Relaxed structures from a DFT study of Tl on Si's site at the stacking fault (4,1) on (0001) in SiC (P63mc); 4H polytype

They can include metastable forms, forms that only their symmetry keeps from distorting, and reference structures, such as a clean host or a free molecule. Many lattices were held, and may come from another functional. Learned potentials proposed many of the starting structures, and made any amorphous part.

A periodic cell with the fault and a point defect at one site (108 C, 107 Si and 1 Tl atoms, charge -1), relaxed in r2SCAN:
216
Lattice="9.2277 -5.3276 0 0 10.6552 0 0 0 22.6585" pbc="T T T"
Si 4.613 -2.664 0.004
Si 7.689 -2.664 0.003
Si 0 0 0.002
Si 3.075 0 0.003
Si 6.151 0 0.004
Si 1.537 2.663 0.002
Si 4.613 2.663 0.003
Si 7.689 2.663 0.004
Si -0.001 5.327 0.004
Si 3.075 5.327 0.004
Si 6.151 5.327 0.004
Si 1.537 7.991 0.003
C 4.613 -2.664 1.895
C 7.689 -2.664 1.894
C -0.001 0 1.894
C 3.075 0 1.894
C 6.151 -0.001 1.894
C 1.537 2.663 1.894
C 4.613 2.663 1.894
C 7.689 2.663 1.895
C -0.001 5.327 1.895
C 3.075 5.327 1.895
C 6.151 5.327 1.895
C 1.537 7.991 1.894
Si 1.537 -0.888 2.518
Si 4.613 -0.888 2.518
Si 7.69 -0.888 2.518
Si 0 1.775 2.518
Si 3.075 1.775 2.518
Si 6.151 1.775 2.518
Si 9.227 1.776 2.518
Si 1.537 4.439 2.518
Si 4.613 4.44 2.518
Si 7.689 4.439 2.518
Si 3.076 7.103 2.518
Si 6.151 7.102 2.518
C 1.538 -0.888 4.401
C 4.615 -0.889 4.401
C 7.691 -0.888 4.399
C 0 1.775 4.401
C 3.075 1.775 4.401
C 6.151 1.774 4.399
C 9.226 1.776 4.399
C 1.538 4.441 4.401
C 4.612 4.44 4.399
C 7.688 4.438 4.401
C 3.077 7.104 4.399
C 6.152 7.101 4.399
Si 7.69 -4.44 5.034
Si 3.076 -1.776 5.034
Si 6.156 -1.779 5.031
Si 1.538 0.888 5.036
Si 4.613 0.887 5.034
Si 7.689 0.887 5.036
Si 6.147 3.549 5.031
Si 0 3.551 5.034
Si 3.076 3.551 5.034
Si 1.538 6.22 5.031
Si 4.614 6.215 5.036
Si 0 8.879 5.034
C 3.078 -1.775 6.92
C 6.162 -1.782 6.913
C 1.538 0.888 6.923
C 4.613 0.885 6.92
C 7.69 0.888 6.925
C 6.142 3.545 6.913
C 0.002 3.552 6.92
C 3.074 3.552 6.92
C 9.226 3.553 6.92
C 1.538 6.227 6.913
C 4.614 6.215 6.925
C 7.69 6.213 6.92
Si 4.627 -0.896 7.537
Si 7.677 4.432 7.537
Si 1.538 4.454 7.537
Si 6.156 -3.555 7.552
Si 1.538 -0.887 7.556
Si 7.694 -0.89 7.552
Si 0.001 1.775 7.556
Si 3.075 1.775 7.556
Si 6.148 1.773 7.553
Si 4.609 4.437 7.553
Si 0 7.108 7.553
Si 3.077 7.108 7.553
C 1.539 -0.886 9.437
C 4.641 -0.904 9.399
C 7.699 -0.89 9.435
C 0.003 1.774 9.437
C 3.074 1.774 9.437
C 6.146 1.769 9.435
C 9.226 1.784 9.435
C 4.606 4.437 9.435
C 7.663 4.424 9.399
C 1.538 4.471 9.399
C 3.079 7.112 9.435
C 6.159 7.097 9.435
Si 3.112 -0.021 10.044
Si 1.538 2.705 10.044
Si 9.192 5.307 10.043
Si 4.626 -2.667 10.065
Si 7.697 -2.668 10.07
Si 6.16 -0.009 10.065
Si 4.608 2.66 10.07
Si 7.679 2.661 10.065
Si 0.004 5.338 10.065
Si 3.073 5.338 10.065
Si 6.144 5.319 10.065
Si 1.539 7.999 10.07
C 3.301 -0.13 11.861
C 1.539 2.922 11.861
C 9.004 5.197 11.861
C 7.7 -2.669 11.957
C 6.193 -0.013 11.954
C 9.219 0.041 11.954
C 7.659 2.635 11.955
C 4.605 2.658 11.957
C 6.112 5.315 11.955
C 3.086 5.368 11.955
C 1.539 8.002 11.957
C 4.646 7.963 11.955
Si 6.165 -1.783 12.578
Si 9.226 -1.732 12.568
Tl 1.538 0.887 12.585
Si 4.655 0.867 12.569
Si 7.691 0.887 12.578
Si 6.14 3.544 12.578
Si 9.191 3.527 12.569
Si 3.079 3.596 12.568
Si 1.539 6.23 12.579
Si 4.614 6.215 12.578
Si 7.65 6.195 12.568
Si 3.114 8.855 12.568
C 7.692 -4.441 14.473
C 3.077 -1.775 14.473
C 6.154 -1.777 14.474
C 4.614 0.887 14.473
C 7.691 0.888 14.474
C 0.002 3.551 14.473
C 3.076 3.551 14.473
C 6.152 3.551 14.474
C 1.539 6.217 14.474
C 4.615 6.215 14.474
C 0.001 8.88 14.473
C 1.539 0.888 14.758
Si 6.155 -3.554 15.1
Si 9.22 -3.547 15.148
Si 4.613 -0.887 15.101
Si 7.694 -0.888 15.1
Si 3.085 1.781 15.148
Si 6.151 1.773 15.1
Si 1.539 4.437 15.101
Si 4.612 4.439 15.1
Si 7.693 4.441 15.101
Si 0 7.106 15.1
Si 3.078 7.106 15.1
Si 1.539 9.757 15.148
C 6.15 -3.551 17
C 9.204 -3.538 17.041
C 4.612 -0.887 17.004
C 7.688 -0.886 17
C 3.1 1.789 17.041
C 6.155 1.776 17
C 1.539 4.437 17.004
C 4.616 4.441 17
C 7.693 4.441 17.004
C 0 7.1 17
C 3.077 7.101 17
C 1.539 9.739 17.041
Si 6.151 -1.775 17.624
Si 9.223 -1.771 17.639
Si 1.539 0.888 17.62
Si 4.622 0.889 17.639
Si 7.691 0.888 17.624
Si 9.226 3.544 17.639
Si 3.082 3.557 17.639
Si 6.154 3.552 17.625
Si 1.539 6.214 17.625
Si 4.615 6.215 17.624
Si 7.683 6.217 17.639
Si 3.079 8.872 17.639
C 3.081 -1.779 19.532
C 6.154 -1.777 19.523
C 1.538 0.888 19.524
C 4.619 0.884 19.533
C 7.69 0.887 19.522
C 9.222 3.549 19.532
C 0.001 3.557 19.532
C 3.076 3.557 19.532
C 6.15 3.55 19.523
C 1.538 6.217 19.523
C 4.614 6.215 19.522
C 7.685 6.212 19.533
Si 1.538 -0.888 20.143
Si 4.617 -0.89 20.149
Si 7.69 -0.887 20.146
Si 0 1.775 20.143
Si 3.076 1.775 20.143
Si 6.153 1.775 20.146
Si 1.538 4.443 20.149
Si 4.614 4.441 20.146
Si 7.687 4.437 20.149
Si -0.001 7.102 20.146
Si 3.077 7.102 20.146
Si 6.151 7.103 20.146
C 6.15 -3.552 22.033
C 9.227 -3.552 22.032
C 4.614 -0.889 22.035
C 7.688 -0.888 22.033
C 3.076 1.776 22.032
C 6.152 1.776 22.034
C 1.537 4.44 22.036
C 4.614 4.44 22.033
C 7.688 4.439 22.036
C -0.001 7.102 22.033
C 3.075 7.102 22.034
C 1.537 9.767 22.032

A periodic cell with the fault and a point defect at one site (108 C, 107 Si and 1 Tl atoms, charge -1), relaxed in r2SCAN:
216
Lattice="9.2277 -5.3276 0 0 10.6552 0 0 0 22.6585" pbc="T T T"
Si 4.614 -2.664 0.001
Si 7.689 -2.664 0.002
Si -0.001 0 0.002
Si 3.075 0 0.002
Si 6.151 0 -0.002
Si 1.537 2.663 0.002
Si 4.613 2.663 0.001
Si 7.689 2.664 0.002
Si -0.001 5.328 0.001
Si 3.075 5.327 -0.002
Si 6.151 5.327 0.002
Si 1.537 7.991 0.002
C 4.614 -2.664 1.889
C 7.689 -2.664 1.891
C 0 0 1.892
C 3.075 0 1.891
C 6.151 0 1.883
C 1.537 2.664 1.891
C 4.613 2.663 1.889
C 7.689 2.664 1.89
C 0 5.328 1.889
C 3.075 5.327 1.883
C 6.151 5.327 1.891
C 1.537 7.991 1.891
Si 6.152 -3.552 2.518
Si 1.538 -0.888 2.519
Si 4.616 -0.887 2.512
Si 7.687 -0.886 2.512
Si -0.001 1.776 2.519
Si 3.075 1.775 2.518
Si 6.151 1.773 2.512
Si 1.539 4.442 2.512
Si 4.611 4.44 2.512
Si 7.689 4.439 2.519
Si -0.001 7.104 2.518
Si 3.076 7.101 2.512
C 6.153 -3.552 4.399
C 1.541 -0.89 4.4
C 4.62 -0.888 4.39
C 7.686 -0.883 4.39
C 0 1.779 4.4
C 3.075 1.775 4.399
C 6.149 1.77 4.39
C 1.541 4.445 4.39
C 4.607 4.44 4.39
C 7.687 4.438 4.4
C 0 7.104 4.399
C 3.079 7.098 4.39
Si 7.69 -4.44 5.039
Si 3.089 -1.784 5.019
Si 6.155 -1.776 5.033
Si 1.538 0.888 5.039
Si 4.612 0.884 5.033
Si 7.688 0.891 5.033
Si 6.139 3.544 5.019
Si 0 3.567 5.019
Si 3.072 3.552 5.033
Si 1.54 6.219 5.033
Si 4.615 6.212 5.033
Si 0 8.88 5.039
C 7.692 -4.441 6.925
C 3.104 -1.792 6.886
C 6.161 -1.777 6.922
C 1.535 0.886 6.925
C 4.608 0.88 6.922
C 7.686 0.896 6.922
C 6.123 3.535 6.886
C 0 3.584 6.886
C 3.067 3.551 6.922
C 1.542 6.224 6.922
C 4.619 6.208 6.922
C 0 8.882 6.925
Si 1.574 -0.909 7.53
Si 0 1.818 7.53
Si 7.653 4.419 7.53
Si 6.159 -3.556 7.555
Si 4.622 -0.896 7.551
Si 7.693 -0.877 7.551
Si 3.069 1.772 7.555
Si 6.14 1.773 7.551
Si 4.605 4.431 7.551
Si 1.535 4.451 7.551
Si 0 7.111 7.554
Si 3.087 7.1 7.551
C 1.761 -1.017 9.346
C 0 2.034 9.346
C 7.466 4.311 9.346
C 6.161 -3.557 9.44
C 4.654 -0.9 9.44
C 7.68 -0.847 9.44
C 6.121 1.747 9.44
C 3.066 1.77 9.44
C 4.574 4.427 9.44
C 1.548 4.48 9.44
C 0 7.114 9.44
C 3.106 7.075 9.44
Si 4.626 -2.671 10.063
Si 7.687 -2.62 10.054
Tl 0 0 10.076
Si 3.115 -0.02 10.054
Si 6.152 0 10.065
Si 7.653 2.64 10.054
Si 1.54 2.707 10.054
Si 4.602 2.657 10.063
Si 0 5.342 10.063
Si 3.076 5.327 10.065
Si 6.113 5.308 10.054
Si 1.575 7.967 10.054
C 4.615 -2.665 11.959
C 7.69 -2.665 11.959
C 3.074 0 11.959
C 6.152 0 11.962
C 1.537 2.663 11.959
C 4.613 2.663 11.959
C 7.69 2.665 11.959
C 0 5.329 11.959
C 3.076 5.328 11.962
C 6.153 5.328 11.959
C 1.537 7.992 11.959
C 0 0 12.246
Si 7.683 -4.436 12.631
Si 3.074 -1.775 12.58
Si 6.153 -1.777 12.582
Si 1.545 0.892 12.631
Si 4.611 0.887 12.582
Si 7.69 0.89 12.582
Si 0 3.55 12.579
Si 3.074 3.55 12.582
Si 6.153 3.553 12.58
Si 1.537 6.218 12.582
Si 4.616 6.215 12.582
Si 0 8.871 12.631
C 7.667 -4.427 14.52
C 3.074 -1.775 14.477
C 6.148 -1.776 14.478
C 1.56 0.901 14.52
C 4.616 0.89 14.478
C 7.691 0.884 14.478
C 0 3.55 14.477
C 3.079 3.552 14.478
C 6.153 3.552 14.477
C 1.536 6.212 14.478
C 4.611 6.218 14.478
C 0 8.853 14.52
Si 6.141 -3.546 15.123
Si 1.538 -0.888 15.114
Si 4.612 -0.885 15.102
Si 7.688 -0.891 15.102
Si 0 1.776 15.114
Si 3.086 1.782 15.123
Si 6.154 1.776 15.102
Si 1.539 4.437 15.102
Si 4.615 4.442 15.102
Si 7.689 4.439 15.114
Si 0 7.091 15.123
Si 3.073 7.103 15.103
C 6.143 -3.547 17.014
C 1.538 -0.889 17.009
C 4.612 -0.886 17.001
C 7.688 -0.89 17.001
C -0.001 1.777 17.009
C 3.083 1.78 17.014
C 6.153 1.776 17.001
C 1.539 4.438 17.001
C 4.614 4.441 17.001
C 7.688 4.439 17.009
C -0.001 7.094 17.014
C 3.073 7.103 17.001
Si 7.687 -4.439 17.629
Si 3.075 -1.776 17.628
Si 6.149 -1.774 17.631
Si 1.54 0.889 17.629
Si 4.616 0.889 17.63
Si 7.689 0.884 17.63
Si -0.001 3.551 17.628
Si 3.078 3.554 17.63
Si 6.151 3.552 17.628
Si 1.538 6.212 17.63
Si 4.61 6.216 17.63
Si -0.001 8.876 17.629
C 7.689 -4.44 19.523
C 3.076 -1.777 19.522
C 6.151 -1.775 19.523
C 1.538 0.888 19.523
C 4.614 0.887 19.523
C 7.688 0.887 19.523
C -0.001 3.552 19.521
C 3.075 3.553 19.523
C 6.15 3.551 19.522
C 1.538 6.215 19.523
C 4.612 6.215 19.523
C -0.001 8.879 19.523
Si 6.151 -3.552 20.144
Si 1.537 -0.888 20.144
Si 4.613 -0.888 20.145
Si 7.689 -0.888 20.144
Si -0.001 1.776 20.144
Si 3.076 1.776 20.144
Si 6.151 1.776 20.145
Si 1.537 4.439 20.145
Si 4.613 4.439 20.145
Si 7.689 4.439 20.144
Si -0.001 7.103 20.144
Si 3.075 7.103 20.145
C 6.151 -3.552 22.028
C 1.537 -0.888 22.029
C 4.613 -0.888 22.028
C 7.69 -0.889 22.028
C -0.001 1.776 22.029
C 3.075 1.776 22.028
C 6.151 1.776 22.028
C 1.537 4.439 22.028
C 4.614 4.439 22.028
C 7.689 4.439 22.029
C -0.001 7.103 22.028
C 3.075 7.104 22.028

A periodic cell with the fault and a point defect at one site (108 C, 107 Si and 1 Tl atoms, charge -1), relaxed in r2SCAN:
216
Lattice="9.2277 -5.3276 0 0 10.6552 0 0 0 22.6585" pbc="T T T"
Si 7.688 -2.662 0.007
Si 0.001 -0.001 0.005
Si 3.076 -0.001 0.005
Si 6.152 -0.001 0.005
Si 9.225 0.001 0.007
Si 1.538 2.663 0.006
Si 4.615 2.663 0.006
Si 7.693 2.665 0.007
Si 3.076 5.327 0.005
Si 6.155 5.328 0.007
Si 1.539 7.988 0.007
Si 4.614 7.988 0.007
C 7.689 -2.663 1.901
C 0.001 0 1.899
C 3.077 -0.001 1.9
C 6.153 -0.001 1.899
C 9.226 0 1.901
C 1.538 2.664 1.9
C 4.615 2.663 1.9
C 7.692 2.665 1.901
C 3.077 5.327 1.899
C 6.155 5.328 1.901
C 1.539 7.989 1.901
C 4.614 7.989 1.9
Si 6.153 -3.552 2.522
Si 1.539 -0.889 2.52
Si 4.615 -0.889 2.52
Si 7.689 -0.888 2.522
Si 0 1.776 2.52
Si 3.077 1.775 2.52
Si 6.153 1.776 2.52
Si 1.538 4.44 2.52
Si 4.615 4.44 2.52
Si 7.692 4.44 2.522
Si 0.001 7.103 2.522
Si 3.077 7.102 2.522
C 6.153 -3.552 4.407
C 1.538 -0.888 4.405
C 4.615 -0.888 4.405
C 7.69 -0.888 4.406
C 0.001 1.775 4.405
C 3.077 1.775 4.405
C 6.153 1.775 4.405
C 1.539 4.44 4.405
C 4.615 4.44 4.405
C 7.691 4.439 4.406
C 0.001 7.103 4.407
C 3.077 7.103 4.406
Si 7.691 -4.44 5.038
Si 3.077 -1.775 5.035
Si 6.153 -1.777 5.038
Si 1.539 0.888 5.036
Si 4.615 0.888 5.036
Si 7.691 0.888 5.038
Si 0.002 3.551 5.035
Si 3.077 3.551 5.036
Si 6.152 3.551 5.035
Si 1.539 6.215 5.038
Si 4.615 6.215 5.038
Si 0.001 8.879 5.038
C 7.69 -4.441 6.926
C 3.077 -1.773 6.921
C 6.153 -1.777 6.927
C 1.539 0.887 6.925
C 4.615 0.887 6.925
C 7.691 0.887 6.926
C 0.004 3.55 6.921
C 6.15 3.55 6.921
C 3.077 3.551 6.925
C 1.539 6.216 6.926
C 4.615 6.216 6.926
C 0 8.879 6.926
Si 7.696 -0.891 7.549
Si 7.686 4.436 7.549
Si 3.077 7.108 7.549
Si 6.153 -3.552 7.555
Si 1.539 -0.888 7.552
Si 4.614 -0.888 7.552
Si 0.002 1.775 7.552
Si 3.077 1.775 7.554
Si 6.152 1.775 7.552
Si 1.539 4.438 7.552
Si 4.615 4.438 7.552
Si 0.001 7.103 7.555
C 6.153 -3.552 9.438
C 1.538 -0.887 9.432
C 4.616 -0.887 9.432
C 7.701 -0.895 9.425
C 0.002 1.773 9.432
C 3.077 1.775 9.435
C 6.152 1.773 9.432
C 1.541 4.439 9.432
C 4.612 4.439 9.432
C 7.68 4.433 9.425
C 0.001 7.103 9.438
C 3.077 7.115 9.425
Si 4.615 -2.659 10.067
Si 7.695 -2.668 10.067
Si 3.077 0 10.07
Si 6.166 -0.008 10.051
Si 1.54 2.662 10.07
Si 4.614 2.662 10.07
Si 7.686 2.66 10.067
Si 0.006 5.325 10.067
Si 3.077 5.342 10.051
Si 6.148 5.325 10.067
Si 9.215 5.319 10.05
Si 1.538 7.996 10.067
C 6.179 -0.017 11.913
C 9.201 5.311 11.913
C 3.076 5.358 11.913
C 4.617 -2.655 11.95
C 7.697 -2.671 11.95
C 3.077 0.002 11.951
C 1.541 2.661 11.951
C 4.612 2.661 11.951
C 7.683 2.656 11.95
C 0.01 5.324 11.95
C 6.143 5.324 11.95
C 1.536 8 11.95
Si 3.076 -1.768 12.585
Si 6.164 -1.78 12.579
Si 1.503 0.866 12.558
Si 4.65 0.866 12.558
Si 7.699 0.878 12.579
Si 0.008 3.546 12.585
Si 6.145 3.546 12.585
Si 9.216 3.548 12.579
Si 3.077 3.592 12.558
Si 1.542 6.226 12.579
Si 4.611 6.226 12.579
Si 7.682 6.206 12.579
C 1.313 0.757 14.374
C 4.839 0.757 14.374
C 3.076 3.811 14.374
C 3.076 -1.764 14.472
C 6.185 -1.806 14.467
C 7.732 0.874 14.467
C 0.012 3.544 14.472
C 6.14 3.544 14.472
C 9.195 3.522 14.467
C 7.648 6.201 14.467
C 1.529 6.257 14.467
C 4.623 6.257 14.467
Si 6.152 -3.553 15.095
Si 9.188 -3.577 15.087
Si 4.655 -0.911 15.087
Si 7.704 -0.897 15.096
Tl 3.076 1.774 15.101
Si 6.192 1.751 15.087
Si 7.676 4.431 15.096
Si 1.54 4.485 15.087
Si 4.613 4.485 15.087
Si 0.001 7.102 15.095
Si 3.076 7.118 15.096
Si 1.497 9.744 15.087
C 6.152 -3.553 16.996
C 1.534 -0.885 16.995
C 4.618 -0.885 16.995
C 7.693 -0.89 16.996
C 0.002 1.77 16.995
C 6.151 1.77 16.995
C 1.543 4.44 16.995
C 4.609 4.44 16.995
C 7.687 4.437 16.996
C 0 7.103 16.996
C 3.076 7.106 16.996
C 3.076 1.775 17.275
Si 3.076 -1.77 17.618
Si 6.152 -1.776 17.622
Si 7.69 0.887 17.622
Si 0.006 3.547 17.618
Si 6.146 3.547 17.618
Si 1.538 6.215 17.622
Si 4.614 6.215 17.622
Si 7.69 6.214 17.622
Si 0 8.879 17.622
Si 1.529 0.882 17.675
Si 4.624 0.882 17.675
Si 3.076 3.561 17.674
C 3.076 -1.772 19.523
C 6.155 -1.779 19.523
C 7.694 0.886 19.523
C 0.005 3.549 19.523
C 6.148 3.549 19.523
C 9.225 3.549 19.522
C 1.538 6.219 19.523
C 4.615 6.219 19.522
C 7.686 6.213 19.522
C 1.515 0.874 19.565
C 4.637 0.874 19.565
C 3.076 3.577 19.565
Si 6.152 -3.553 20.142
Si 7.693 -0.89 20.141
Si 3.076 1.775 20.141
Si 7.687 4.437 20.14
Si 0 7.103 20.142
Si 3.076 7.106 20.141
Si 9.22 -3.554 20.156
Si 4.62 -0.894 20.156
Si 6.16 1.773 20.156
Si 1.536 4.447 20.156
Si 4.616 4.447 20.156
Si 1.533 9.761 20.156
C 6.152 -3.552 22.035
C 9.223 -3.549 22.044
C 4.614 -0.895 22.044
C 7.69 -0.888 22.034
C 3.077 1.775 22.038
C 6.158 1.778 22.044
C 1.533 4.442 22.044
C 4.62 4.442 22.044
C 7.691 4.44 22.033
C 0.001 7.103 22.035
C 3.076 7.102 22.034
C 1.538 9.761 22.044

A periodic cell with the fault and a point defect at one site (108 C, 107 Si and 1 Tl atoms, charge -1), relaxed in r2SCAN:
216
Lattice="9.2277 -5.3276 0 0 10.6552 0 0 0 22.6585" pbc="T T T"
Si 3.076 0 0
Si 1.539 2.663 0
Si 4.613 2.663 0
C 7.685 -2.66 1.879
C 0.001 0 1.883
C 3.076 0 1.886
C 6.151 0 1.882
C 9.222 0.002 1.878
C 1.538 2.664 1.886
C 4.614 2.663 1.886
C 7.694 2.667 1.878
C 3.076 5.327 1.882
C 6.157 5.329 1.878
C 1.539 7.985 1.878
C 4.613 7.986 1.878
Si 6.152 -3.552 2.511
Si 9.221 -3.548 2.506
Si 4.614 -0.896 2.506
Si 7.687 -0.887 2.515
Si 3.076 1.776 2.529
Si 6.158 1.78 2.506
Si 1.531 4.443 2.506
Si 4.621 4.443 2.506
Si 7.692 4.441 2.515
Si 0 7.103 2.511
Si 3.076 7.1 2.514
Si 1.538 9.759 2.506
C 6.152 -3.552 4.391
C 9.212 -3.545 4.375
C 4.616 -0.904 4.375
C 7.688 -0.887 4.398
C 3.076 1.776 4.416
C 6.167 1.782 4.375
C 1.525 4.45 4.375
C 4.627 4.45 4.375
C 7.692 4.441 4.398
C 0 7.103 4.391
C 3.076 7.101 4.398
C 1.536 9.751 4.375
Si 3.076 -1.774 5.026
Si 6.154 -1.781 5.035
Si 1.504 0.868 5.01
Si 4.648 0.868 5.011
Si 7.696 0.889 5.035
Si 9.226 3.546 5.035
Si 0.002 3.551 5.026
Si 3.076 3.591 5.011
Si 6.15 3.551 5.027
Si 1.534 6.22 5.035
Si 4.618 6.22 5.035
Si 7.684 6.216 5.035
C 1.314 0.759 6.83
C 4.837 0.76 6.831
C 3.076 3.81 6.831
C 3.076 -1.766 6.921
C 6.179 -1.806 6.928
C 7.73 0.88 6.928
C 0.008 3.547 6.921
C 6.144 3.547 6.921
C 9.201 3.521 6.928
C 7.649 6.208 6.928
C 1.525 6.255 6.928
C 4.627 6.255 6.928
Si 9.19 -3.569 7.538
Si 4.648 -0.911 7.537
Si 7.699 -0.893 7.545
Si 6.19 1.759 7.538
Si 7.68 4.434 7.545
Si 1.534 4.481 7.538
Si 4.618 4.481 7.537
Si 3.076 7.115 7.545
Si 1.504 9.744 7.537
Si 6.152 -3.551 7.554
Tl 3.075 1.776 7.594
Si 0 7.104 7.554
C 6.152 -3.551 9.449
C 1.54 -0.887 9.443
C 4.613 -0.886 9.443
C 7.691 -0.888 9.442
C 0.002 1.778 9.443
C 6.151 1.777 9.443
C 1.538 4.439 9.443
C 4.614 4.439 9.443
C 7.689 4.44 9.442
C 0 7.104 9.449
C 3.076 7.105 9.441
C 3.076 1.776 9.753
Si 4.613 -2.661 10.067
Si 7.692 -2.663 10.067
Si 0.002 0.002 10.063
Si 3.076 -0.012 10.123
Si 6.15 0.002 10.063
Si 1.527 2.671 10.123
Si 4.625 2.671 10.123
Si 7.688 2.664 10.067
Si 0.001 5.327 10.067
Si 3.076 5.326 10.063
Si 6.151 5.327 10.067
Si 1.539 7.994 10.067
C 7.688 -2.66 11.964
C 0.002 0.002 11.961
C 3.076 -0.028 12.01
C 6.15 0.002 11.961
C 9.224 0.001 11.964
C 1.514 2.678 12.01
C 4.638 2.678 12.01
C 7.692 2.668 11.964
C 3.076 5.326 11.961
C 6.156 5.329 11.964
C 1.54 7.989 11.964
C 4.613 7.989 11.964
Si 7.692 -4.436 12.582
Si 6.149 -1.775 12.582
Si 9.216 -1.768 12.606
Si 1.538 0.888 12.597
Si 4.615 0.888 12.597
Si 7.688 0.891 12.582
Si 3.076 3.553 12.597
Si 6.164 3.559 12.606
Si 1.537 6.213 12.582
Si 4.615 6.213 12.582
Si 0.004 8.881 12.582
Si 3.076 8.866 12.606
C 7.692 -4.438 14.476
C 6.15 -1.775 14.476
C 9.218 -1.77 14.492
C 1.536 0.887 14.486
C 4.616 0.887 14.486
C 7.688 0.89 14.476
C 3.076 3.554 14.486
C 6.161 3.557 14.492
C 1.538 6.214 14.476
C 4.615 6.214 14.476
C 0.002 8.88 14.476
C 3.076 8.869 14.492
Si 6.152 -3.551 15.102
Si 9.226 -3.549 15.108
Si 4.613 -0.89 15.108
Si 7.684 -0.884 15.109
Si 3.076 1.776 15.108
Si 6.153 1.778 15.108
Si 1.535 4.44 15.108
Si 4.617 4.44 15.108
Si 7.696 4.443 15.109
Si 0 7.104 15.102
Si 3.076 7.097 15.109
Si 1.539 9.765 15.108
C 6.152 -3.552 16.996
C 1.538 -0.889 17
C 4.613 -0.889 17
C 7.687 -0.886 17.001
C 0 1.776 17
C 3.076 1.775 17
C 6.152 1.776 17
C 1.537 4.439 17
C 4.614 4.439 17
C 7.693 4.441 17.001
C 0 7.103 16.996
C 3.076 7.099 17.001
Si 7.69 -4.439 17.626
Si 6.151 -1.776 17.626
Si 9.226 -1.775 17.626
Si 1.538 0.887 17.626
Si 4.614 0.887 17.626
Si 7.689 0.889 17.626
Si 3.076 3.552 17.626
Si 6.153 3.552 17.625
Si 1.537 6.214 17.626
Si 4.614 6.214 17.626
Si 0.001 8.879 17.626
Si 3.076 8.877 17.625
C 7.69 -4.44 19.515
C 3.076 -1.777 19.515
C 6.151 -1.777 19.515
C 1.538 0.887 19.517
C 4.614 0.887 19.517
C 7.689 0.888 19.515
C 0 3.551 19.516
C 3.076 3.551 19.517
C 6.152 3.551 19.515
C 1.537 6.215 19.515
C 4.614 6.215 19.515
C 0.001 8.879 19.515
Si 6.152 -3.552 20.139
Si 1.538 -0.889 20.141
Si 4.613 -0.889 20.141
Si 7.689 -0.888 20.139
Si 0 1.776 20.141
Si 3.076 1.775 20.142
Si 6.152 1.776 20.141
Si 1.537 4.439 20.141
Si 4.614 4.439 20.141
Si 7.69 4.439 20.139
Si 0 7.103 20.139
Si 3.076 7.102 20.139
C 6.152 -3.552 22.019
C 1.538 -0.889 22.023
C 4.613 -0.889 22.023
C 7.689 -0.888 22.019
C 0 1.776 22.023
C 3.076 1.775 22.023
C 6.152 1.776 22.023
C 1.537 4.439 22.023
C 4.615 4.439 22.023
C 7.691 4.44 22.019
C 0 7.103 22.019
C 3.076 7.102 22.019
Si 7.688 -2.663 22.653
Si 0 -0.001 22.655
Si 6.152 -0.001 22.655
Si 9.225 0 22.653
Si 7.692 2.665 22.653
Si 3.076 5.327 22.655
Si 6.154 5.328 22.653
Si 1.539 7.988 22.653
Si 4.613 7.988 22.653
